Relaxed structures: Ir(111) on YAlO3(100) (orthorhombic perovskite structure)

The metal film is strained to fit the substrate, and the learned potential PET-MAD placed it. DFT then relaxed the substrate's upper half and the film's two nearest planes, with the rest of the film rigid.

The substrate's slab alone (16 Al, 48 O and 16 Y atoms), relaxed in r2SCAN+rVV10:
80
Lattice="0 5.1685 0 -14.7242 0 0 0 0 29.6388" pbc="T T F"
O -14.608 1.645 5.5
O -11.162 1.644 5.5
O -7.245 1.645 5.5
O -3.8 1.644 5.5
Y -9.204 2.442 6.146
Y -1.841 2.442 6.146
O -12.885 4.74 6.191
O -5.522 4.74 6.191
O -9.203 0.217 6.425
O -1.841 0.217 6.425
Al -14.622 0.127 6.499
Al -11.147 0.127 6.499
Al -7.26 0.127 6.499
Al -3.785 0.127 6.499
Y -12.885 2.555 6.552
Y -5.522 2.555 6.552
O -10.752 3.669 7.439
O -7.655 3.669 7.439
O -3.39 3.669 7.439
O -0.292 3.669 7.439
O -14.404 1.036 8.054
O -11.364 1.036 8.054
O -7.042 1.036 8.054
O -4.002 1.036 8.054
Y -9.203 5.053 8.748
Y -1.841 5.053 8.748
O -12.884 3.032 8.93
O -5.522 3.032 8.93
Al -14.692 2.597 9.038
Al -11.076 2.597 9.038
Al -7.33 2.597 9.038
Al -3.714 2.597 9.038
O -9.203 2.171 9.087
O -1.841 2.171 9.087
Y -12.884 0.053 9.427
Y -5.522 0.053 9.427
O -10.72 4.101 10.169
O -7.685 4.101 10.169
O -3.358 4.101 10.169
O -0.323 4.101 10.169
O -14.406 1.522 10.659
O -11.362 1.522 10.659
O -7.044 1.522 10.659
O -4 1.522 10.659
Y -9.203 2.634 11.377
Y -1.841 2.634 11.377
O -12.884 4.752 11.712
O -5.522 4.752 11.712
Al -11.012 0.01 11.772
Al -7.394 0.01 11.772
Al -3.65 0.01 11.772
Al -0.031 0.01 11.772
O -9.203 0.443 11.88
O -1.841 0.443 11.88
Y -12.884 2.468 12.069
Y -5.522 2.468 12.069
O -10.723 3.617 12.753
O -7.683 3.617 12.753
O -3.361 3.617 12.753
O -0.321 3.617 12.753
O -14.43 1.079 13.378
O -11.337 1.08 13.378
O -7.068 1.079 13.378
O -3.975 1.08 13.378
Al -10.94 2.709 14.31
Al -7.466 2.709 14.31
Al -3.577 2.709 14.31
Al -0.104 2.709 14.31
Y -9.203 5.138 14.257
Y -1.841 5.138 14.257
O -12.884 2.803 14.386
O -5.522 2.803 14.386
O -9.203 2.153 14.617
O -1.841 2.153 14.617
Y -12.884 5.025 14.677
Y -5.522 5.025 14.677
O -10.924 4.224 15.312
O -7.482 4.224 15.312
O -3.562 4.224 15.312
O -0.12 4.224 15.312

The strained film alone (48 Ir atoms), relaxed in r2SCAN+rVV10:
48
Lattice="0 5.1685 0 -14.7242 0 0 0 0 29.6388" pbc="T T F"
Ir -9.925 0.143 17.661
Ir -5.017 0.143 17.661
Ir -0.109 0.143 17.661
Ir -12.379 1.435 17.661
Ir -7.471 1.435 17.661
Ir -2.563 1.435 17.661
Ir -9.925 2.727 17.661
Ir -5.017 2.727 17.661
Ir -0.109 2.727 17.661
Ir -12.379 4.019 17.661
Ir -7.471 4.019 17.661
Ir -2.563 4.019 17.661
Ir -13.245 0.145 19.837
Ir -8.337 0.145 19.837
Ir -3.429 0.145 19.837
Ir -10.791 1.437 19.837
Ir -5.883 1.437 19.837
Ir -0.975 1.437 19.837
Ir -13.245 2.729 19.837
Ir -8.337 2.729 19.837
Ir -3.429 2.729 19.837
Ir -10.791 4.021 19.837
Ir -5.883 4.021 19.837
Ir -0.975 4.021 19.837
Ir -11.646 0.146 22.013
Ir -6.738 0.146 22.013
Ir -1.83 0.146 22.013
Ir -14.1 1.438 22.013
Ir -9.192 1.438 22.013
Ir -4.284 1.438 22.013
Ir -11.646 2.731 22.013
Ir -6.738 2.731 22.013
Ir -1.83 2.731 22.013
Ir -14.1 4.023 22.013
Ir -9.192 4.023 22.013
Ir -4.284 4.023 22.013
Ir -10.01 0.146 24.226
Ir -5.102 0.146 24.226
Ir -0.194 0.146 24.226
Ir -12.464 1.438 24.226
Ir -7.556 1.438 24.226
Ir -2.648 1.438 24.226
Ir -10.01 2.731 24.226
Ir -5.102 2.731 24.226
Ir -0.194 2.731 24.226
Ir -12.464 4.023 24.226
Ir -7.556 4.023 24.226
Ir -2.648 4.023 24.226
